Relaxed structures from a DFT study of CH3N(CH3)CH2CH2NCH3 adsorbed on Ni/Si-terminated NiSi(111)

They can include metastable forms and reference structures, such as a clean host or a free molecule. Learned potentials proposed many of the starting structures, and made any amorphous part.

A slab (C5H13N2Ni42Si48), relaxed in rev-vdW-DF2 with the first 51 atoms held:
110
Lattice="12.2077 0 0 -3.6401 9.4845 0 0 0 25" pbc="T T F"
Si 10.925 0.632 6
Si 5.643 3.794 6
Si 0.36 6.955 6
Ni 10.224 2.833 6.214
Ni 4.942 5.995 6.214
Ni -0.341 9.156 6.214
Si 5.426 0.475 6.349
Si 0.144 3.637 6.349
Si 7.069 6.798 6.349
Si 1.746 1.488 6.425
Si 8.671 4.65 6.425
Si 3.389 7.811 6.425
Ni 3.874 2.291 6.56
Ni -1.409 5.453 6.56
Ni 5.516 8.614 6.56
Si 8.455 1.331 6.774
Si 3.172 4.492 6.774
Si -2.11 7.654 6.774
Ni 6.365 2.25 7.511
Ni 1.083 5.412 7.511
Ni 8.008 8.573 7.511
Ni -0.119 1.743 7.78
Ni 6.806 4.905 7.78
Ni 1.523 8.066 7.78
Si 9.998 2.662 8.517
Si 4.716 5.824 8.517
Si -0.567 8.985 8.517
Ni 2.372 1.702 8.731
Ni 9.297 4.863 8.731
Ni 4.015 8.025 8.731
Si 6.102 0.357 8.942
Si 4.499 2.505 8.866
Si 0.82 3.518 8.942
Si -0.783 5.667 8.866
Si 7.745 6.68 8.942
Si 6.142 8.828 8.866
Ni 8.229 1.16 9.077
Ni 2.947 4.321 9.077
Ni -2.336 7.483 9.077
Si 0.603 0.2 9.291
Si 7.528 3.361 9.291
Si 2.246 6.522 9.291
Ni 10.721 1.119 10.028
Ni 5.438 4.28 10.028
Ni 0.156 7.441 10.028
Ni 4.236 0.612 10.296
Ni -1.046 3.773 10.296
Ni 5.879 6.934 10.296
Si 2.147 1.531 11.033
Si 9.072 4.692 11.033
Si 3.789 7.854 11.033
Ni 6.712 0.552 11.239
Ni 1.452 3.721 11.203
Ni 8.351 6.9 11.248
Si 8.849 1.351 11.401
Si 3.584 4.527 11.425
Si -1.706 7.666 11.416
Si 5.156 2.377 11.459
Si -0.106 5.522 11.517
Si 6.802 8.71 11.463
Ni 0.375 0.016 11.586
Ni 7.31 3.176 11.575
Ni 2.033 6.317 11.553
Si -0.309 2.235 11.785
Si 6.613 5.389 11.752
Si 1.299 8.536 11.813
Ni 9.789 3.149 12.529
Ni -0.815 9.474 12.548
Ni 4.415 6.249 12.76
Ni 3.282 2.649 12.865
Ni -2.002 5.77 12.866
Ni 4.92 8.935 12.854
Si 6.527 0.251 13.621
Ni 5.785 2.487 13.643
Si 1.266 3.51 13.582
Si 8.169 6.582 13.633
Ni 7.366 8.838 13.685
Ni 0.419 5.724 13.765
Si 9.525 1.26 13.949
Ni 6.441 4.993 13.913
Si 2.478 6.611 13.858
Si 0.924 0.063 13.953
Ni -0.484 1.877 13.973
Si 7.894 3.211 13.951
Si -1.128 7.578 14.031
Ni 1.03 8.293 14.034
Si 4.171 0.998 14.23
Si 4.276 4.208 14.191
Si -1.097 4.07 14.289
Si 5.842 7.256 14.257
N 3.939 4.264 15.915
H 2.159 3.147 16.019
H 4.083 8.967 16.161
H 9.413 0.069 16.286
H 5.895 4.868 16.276
N 5.554 7.442 16.319
H 3.59 6.701 16.465
C 2.716 3.895 16.603
H 7.563 8.054 16.582
C 5.055 8.807 16.646
C 4.893 4.983 16.736
H 7.311 6.296 16.726
H 2.035 4.753 16.778
C 4.568 6.476 16.92
C 6.888 7.278 16.968
H 2.962 3.441 17.58
H 4.947 4.497 17.729
H 4.948 8.896 17.74
H 4.507 6.737 17.992
H 6.77 7.383 18.059

A slab (C5H13N2Ni42Si48), relaxed in rev-vdW-DF2 with the first 51 atoms held:
110
Lattice="12.2077 0 0 -3.6401 9.4845 0 0 0 25" pbc="T T F"
Si 10.925 0.632 6
Si 5.643 3.794 6
Si 0.36 6.955 6
Ni 10.224 2.833 6.214
Ni 4.942 5.995 6.214
Ni -0.341 9.156 6.214
Si 5.426 0.475 6.349
Si 0.144 3.637 6.349
Si 7.069 6.798 6.349
Si 1.746 1.488 6.425
Si 8.671 4.65 6.425
Si 3.389 7.811 6.425
Ni 3.874 2.291 6.56
Ni -1.409 5.453 6.56
Ni 5.516 8.614 6.56
Si 8.455 1.331 6.774
Si 3.172 4.492 6.774
Si -2.11 7.654 6.774
Ni 6.365 2.25 7.511
Ni 1.083 5.412 7.511
Ni 8.008 8.573 7.511
Ni -0.119 1.743 7.78
Ni 6.806 4.905 7.78
Ni 1.523 8.066 7.78
Si 9.998 2.662 8.517
Si 4.716 5.824 8.517
Si -0.567 8.985 8.517
Ni 2.372 1.702 8.731
Ni 9.297 4.863 8.731
Ni 4.015 8.025 8.731
Si 6.102 0.357 8.942
Si 4.499 2.505 8.866
Si 0.82 3.518 8.942
Si -0.783 5.667 8.866
Si 7.745 6.68 8.942
Si 6.142 8.828 8.866
Ni 8.229 1.16 9.077
Ni 2.947 4.321 9.077
Ni -2.336 7.483 9.077
Si 0.603 0.2 9.291
Si 7.528 3.361 9.291
Si 2.246 6.522 9.291
Ni 10.721 1.119 10.028
Ni 5.438 4.28 10.028
Ni 0.156 7.441 10.028
Ni 4.236 0.612 10.296
Ni -1.046 3.773 10.296
Ni 5.879 6.934 10.296
Si 2.147 1.531 11.033
Si 9.072 4.692 11.033
Si 3.789 7.854 11.033
Ni 1.436 3.714 11.223
Ni 8.37 6.878 11.213
Ni 6.703 0.57 11.255
Si 8.852 1.339 11.418
Si 3.569 4.518 11.405
Si -1.706 7.679 11.416
Si 5.163 2.383 11.468
Si -0.13 5.531 11.49
Si 6.804 8.687 11.506
Ni 0.378 0.004 11.574
Ni 7.304 3.174 11.576
Ni 2.014 6.333 11.573
Si -0.329 2.224 11.798
Si 6.599 5.389 11.79
Si 1.327 8.548 11.769
Ni 9.755 3.143 12.535
Ni 4.486 6.311 12.543
Ni -0.827 9.45 12.626
Ni 3.278 2.623 12.834
Ni -2.005 5.822 12.902
Ni 4.9 8.945 12.866
Si 6.484 0.272 13.65
Si 1.258 3.435 13.614
Si 8.162 6.657 13.577
Ni 5.712 2.528 13.686
Ni 0.449 5.679 13.697
Ni 7.32 8.868 13.739
Si 0.884 0.067 13.911
Si 7.846 3.209 13.941
Si 2.576 6.39 13.929
Ni 1.109 8.18 13.936
Si 9.466 1.254 14.035
Ni -0.533 1.878 13.994
Si 4.23 4.411 13.981
Ni 6.433 5.041 13.986
Si -1.098 4.076 14.21
Si -1.082 7.51 14.201
Si 4.111 0.978 14.302
Si 5.804 7.24 14.286
N 3.664 1.052 15.99
H 3.152 3.096 16.022
H 9.33 5.849 16.192
H 8.719 7.531 16.292
N -1.381 7.336 16.398
H 0.832 8.658 16.38
H -0.593 5.38 16.559
C 3.087 2.204 16.66
H 0.624 6.664 16.684
C 9.465 6.824 16.68
H -2.051 9.303 16.694
C 0.115 9.364 16.838
H 2.017 2.054 16.905
C -0.398 6.382 16.964
C -1.238 8.662 17.07
H 3.633 2.416 17.599
H 4.181 0.174 17.817
H 9.329 6.71 17.77
H -0.5 6.362 18.064
H -1.416 8.491 18.149

A slab (C5H13N2Ni42Si48), relaxed in rev-vdW-DF2 with the first 51 atoms held:
110
Lattice="12.2077 0 0 -3.6401 9.4845 0 0 0 25" pbc="T T F"
Si 10.925 0.632 6
Si 5.643 3.794 6
Si 0.36 6.955 6
Ni 10.224 2.833 6.214
Ni 4.942 5.995 6.214
Ni -0.341 9.156 6.214
Si 5.426 0.475 6.349
Si 0.144 3.637 6.349
Si 7.069 6.798 6.349
Si 1.746 1.488 6.425
Si 8.671 4.65 6.425
Si 3.389 7.811 6.425
Ni 3.874 2.291 6.56
Ni -1.409 5.453 6.56
Ni 5.516 8.614 6.56
Si 8.455 1.331 6.774
Si 3.172 4.492 6.774
Si -2.11 7.654 6.774
Ni 6.365 2.25 7.511
Ni 1.083 5.412 7.511
Ni 8.008 8.573 7.511
Ni -0.119 1.743 7.78
Ni 6.806 4.905 7.78
Ni 1.523 8.066 7.78
Si 9.998 2.662 8.517
Si 4.716 5.824 8.517
Si -0.567 8.985 8.517
Ni 2.372 1.702 8.731
Ni 9.297 4.863 8.731
Ni 4.015 8.025 8.731
Si 6.102 0.357 8.942
Si 4.499 2.505 8.866
Si 0.82 3.518 8.942
Si -0.783 5.667 8.866
Si 7.745 6.68 8.942
Si 6.142 8.828 8.866
Ni 8.229 1.16 9.077
Ni 2.947 4.321 9.077
Ni -2.336 7.483 9.077
Si 0.603 0.2 9.291
Si 7.528 3.361 9.291
Si 2.246 6.522 9.291
Ni 10.721 1.119 10.028
Ni 5.438 4.28 10.028
Ni 0.156 7.441 10.028
Ni 4.236 0.612 10.296
Ni -1.046 3.773 10.296
Ni 5.879 6.934 10.296
Si 2.147 1.531 11.033
Si 9.072 4.692 11.033
Si 3.789 7.854 11.033
Ni 6.713 0.55 11.233
Ni 1.453 3.722 11.206
Ni 8.349 6.898 11.244
Si 8.848 1.347 11.41
Si 3.59 4.528 11.431
Si -1.706 7.667 11.415
Si 5.155 2.373 11.472
Si -0.107 5.521 11.516
Ni 2.033 6.311 11.542
Si 6.798 8.713 11.454
Ni 0.377 0.016 11.576
Ni 7.304 3.171 11.579
Si -0.312 2.235 11.787
Si 6.609 5.385 11.756
Si 1.302 8.536 11.81
Ni 9.777 3.144 12.535
Ni -0.814 9.477 12.543
Ni 4.414 6.251 12.783
Ni 3.285 2.666 12.87
Ni -2.002 5.772 12.862
Ni 4.916 8.939 12.861
Si 6.526 0.272 13.62
Si 1.251 3.496 13.59
Si 8.176 6.585 13.622
Ni 5.759 2.516 13.68
Ni 7.377 8.857 13.656
Ni 0.414 5.725 13.764
Si 2.461 6.639 13.825
Si 0.933 0.09 13.936
Ni 6.446 4.998 13.924
Si 9.512 1.254 13.99
Ni -0.5 1.88 13.975
Si 7.886 3.207 13.954
Si -1.137 7.582 14.033
Ni 1.019 8.304 14.032
Si 4.171 1 14.217
Si 4.27 4.266 14.216
Si 5.877 7.267 14.236
Si -1.106 4.072 14.284
N 3.747 4.396 15.903
H 2.875 2.478 16.028
H 3.304 6.461 16.109
N 5.722 7.402 16.284
H 3.817 8.381 16.251
H 1.757 3.806 16.434
H 7.44 8.653 16.372
H 5.23 9.459 16.364
C 2.81 3.463 16.512
H 6.004 5.329 16.515
H 7.775 6.904 16.542
C 3.862 5.65 16.63
C 4.808 8.504 16.703
C 7.084 7.714 16.814
C 5.308 6.092 16.899
H 3.054 3.328 17.581
H 3.347 5.532 17.596
H 4.726 8.505 17.803
H 7.024 7.804 17.91
H 5.477 6.201 17.984

A slab (C5H13N2Ni42Si48), relaxed in rev-vdW-DF2 with the first 51 atoms held:
110
Lattice="12.2077 0 0 -3.6401 9.4845 0 0 0 25" pbc="T T F"
Si 10.925 0.632 6
Si 5.643 3.794 6
Si 0.36 6.955 6
Ni 10.224 2.833 6.214
Ni 4.942 5.995 6.214
Ni -0.341 9.156 6.214
Si 5.426 0.475 6.349
Si 0.144 3.637 6.349
Si 7.069 6.798 6.349
Si 1.746 1.488 6.425
Si 8.671 4.65 6.425
Si 3.389 7.811 6.425
Ni 3.874 2.291 6.56
Ni -1.409 5.453 6.56
Ni 5.516 8.614 6.56
Si 8.455 1.331 6.774
Si 3.172 4.492 6.774
Si -2.11 7.654 6.774
Ni 6.365 2.25 7.511
Ni 1.083 5.412 7.511
Ni 8.008 8.573 7.511
Ni -0.119 1.743 7.78
Ni 6.806 4.905 7.78
Ni 1.523 8.066 7.78
Si 9.998 2.662 8.517
Si 4.716 5.824 8.517
Si -0.567 8.985 8.517
Ni 2.372 1.702 8.731
Ni 9.297 4.863 8.731
Ni 4.015 8.025 8.731
Si 6.102 0.357 8.942
Si 4.499 2.505 8.866
Si 0.82 3.518 8.942
Si -0.783 5.667 8.866
Si 7.745 6.68 8.942
Si 6.142 8.828 8.866
Ni 8.229 1.16 9.077
Ni 2.947 4.321 9.077
Ni -2.336 7.483 9.077
Si 0.603 0.2 9.291
Si 7.528 3.361 9.291
Si 2.246 6.522 9.291
Ni 10.721 1.119 10.028
Ni 5.438 4.28 10.028
Ni 0.156 7.441 10.028
Ni 4.236 0.612 10.296
Ni -1.046 3.773 10.296
Ni 5.879 6.934 10.296
Si 2.147 1.531 11.033
Si 9.072 4.692 11.033
Si 3.789 7.854 11.033
Ni 1.443 3.717 11.204
Ni 8.375 6.886 11.225
Ni 6.694 0.552 11.261
Si 8.849 1.343 11.417
Si 3.583 4.515 11.399
Si -1.694 7.709 11.426
Si 5.165 2.381 11.454
Si -0.126 5.529 11.471
Ni 2.013 6.305 11.52
Si 6.807 8.689 11.505
Ni 0.382 0.013 11.58
Ni 7.309 3.174 11.575
Si -0.325 2.225 11.791
Si 6.614 5.394 11.798
Si 1.291 8.521 11.883
Ni 9.765 3.146 12.543
Ni 4.495 6.312 12.53
Ni 2.83 0.014 12.674
Ni 3.272 2.651 12.817
Ni -2.002 5.784 12.846
Ni 4.901 8.949 12.873
Si 6.501 0.348 13.617
Si 1.248 3.483 13.573
Si 8.194 6.66 13.626
Ni 5.732 2.576 13.656
Ni 0.434 5.701 13.692
Ni 7.337 8.881 13.732
Si 2.556 6.421 13.789
Si 7.865 3.241 13.943
Si 0.885 0.091 13.954
Si 9.469 1.264 14.036
Ni -0.536 1.902 13.982
Si 4.219 4.421 13.999
Ni 6.43 5.058 13.997
Si -1.067 7.554 13.986
Ni 1.149 8.277 14.182
Si 4.105 1.097 14.332
Si -1.104 4.099 14.265
Si 5.828 7.254 14.267
H 1.845 2.187 15.806
N 3.757 1.315 16.037
H 6.551 0.242 16.203
H 3.423 7.343 16.285
C 2.69 2.189 16.505
H 2.077 6.17 16.465
N 1.492 8.207 16.474
H 3.038 3.237 16.634
C 2.465 7.144 16.791
C 5.741 0.002 16.914
H -0.109 6.916 16.905
H -0.523 8.653 16.955
C 4.77 1.162 17.076
H 5.376 2.087 17.189
C 0.244 7.911 17.207
H 2.318 1.832 17.483
H 2.648 7.111 17.883
H 2.581 9.342 17.903
H 4.231 1.032 18.032
H 0.423 7.911 18.301

A slab (C5H13N2Ni42Si48), relaxed in rev-vdW-DF2 with the first 51 atoms held:
110
Lattice="12.2077 0 0 -3.6401 9.4845 0 0 0 25" pbc="T T F"
Si 10.925 0.632 6
Si 5.643 3.794 6
Si 0.36 6.955 6
Ni 10.224 2.833 6.214
Ni 4.942 5.995 6.214
Ni -0.341 9.156 6.214
Si 5.426 0.475 6.349
Si 0.144 3.637 6.349
Si 7.069 6.798 6.349
Si 1.746 1.488 6.425
Si 8.671 4.65 6.425
Si 3.389 7.811 6.425
Ni 3.874 2.291 6.56
Ni -1.409 5.453 6.56
Ni 5.516 8.614 6.56
Si 8.455 1.331 6.774
Si 3.172 4.492 6.774
Si -2.11 7.654 6.774
Ni 6.365 2.25 7.511
Ni 1.083 5.412 7.511
Ni 8.008 8.573 7.511
Ni -0.119 1.743 7.78
Ni 6.806 4.905 7.78
Ni 1.523 8.066 7.78
Si 9.998 2.662 8.517
Si 4.716 5.824 8.517
Si -0.567 8.985 8.517
Ni 2.372 1.702 8.731
Ni 9.297 4.863 8.731
Ni 4.015 8.025 8.731
Si 6.102 0.357 8.942
Si 4.499 2.505 8.866
Si 0.82 3.518 8.942
Si -0.783 5.667 8.866
Si 7.745 6.68 8.942
Si 6.142 8.828 8.866
Ni 8.229 1.16 9.077
Ni 2.947 4.321 9.077
Ni -2.336 7.483 9.077
Si 0.603 0.2 9.291
Si 7.528 3.361 9.291
Si 2.246 6.522 9.291
Ni 10.721 1.119 10.028
Ni 5.438 4.28 10.028
Ni 0.156 7.441 10.028
Ni 4.236 0.612 10.296
Ni -1.046 3.773 10.296
Ni 5.879 6.934 10.296
Si 2.147 1.531 11.033
Si 9.072 4.692 11.033
Si 3.789 7.854 11.033
Ni 1.451 3.713 11.207
Ni 8.38 6.891 11.206
Ni 6.696 0.568 11.267
Si 8.851 1.343 11.415
Si 3.58 4.512 11.421
Si -1.687 7.697 11.421
Si 5.148 2.387 11.459
Si -0.11 5.524 11.491
Ni 2.025 6.304 11.533
Si 6.808 8.696 11.493
Ni 0.38 0.014 11.572
Ni 7.305 3.174 11.584
Si -0.319 2.229 11.797
Si 6.621 5.401 11.771
Si 1.307 8.528 11.771
Ni 9.775 3.145 12.537
Ni 2.806 0.017 12.637
Ni 4.44 6.262 12.688
Ni -1.994 5.771 12.843
Ni 3.297 2.671 12.901
Ni 4.911 8.933 12.863
Si 6.513 0.25 13.634
Si 1.247 3.486 13.584
Si 8.218 6.658 13.597
Ni 5.767 2.521 13.666
Ni 0.448 5.729 13.723
Ni 7.347 8.888 13.719
Si 2.509 6.655 13.805
Si 0.885 0.12 13.929
Ni 6.489 5.03 13.947
Si 9.484 1.261 14.021
Ni -0.53 1.91 13.994
Si 7.886 3.206 13.956
Si -1.139 7.555 14.013
Ni 1.013 8.275 13.964
Si 4.303 4.341 14.143
Si 5.9 7.241 14.235
Si 4.203 1.016 14.281
Si -1.09 4.105 14.268
H 2.438 2.852 15.776
N 3.664 4.539 15.783
H 4.324 6.516 16.117
N 4.068 1.034 16.396
H 1.937 0.986 16.525
C 3.116 3.386 16.467
H 1.485 8.682 16.53
H -0.903 8.875 16.485
H 6.152 0.663 16.566
H 5.191 2.788 16.656
C 3.946 5.647 16.678
C 5.206 0.225 16.912
C 2.804 0.414 16.878
C 4.202 2.412 16.962
H 3.024 5.954 17.206
H 2.489 3.727 17.309
H 4.716 5.394 17.434
H 5.173 0.225 18.015
H 2.811 0.39 17.981
H 4.192 2.307 18.063
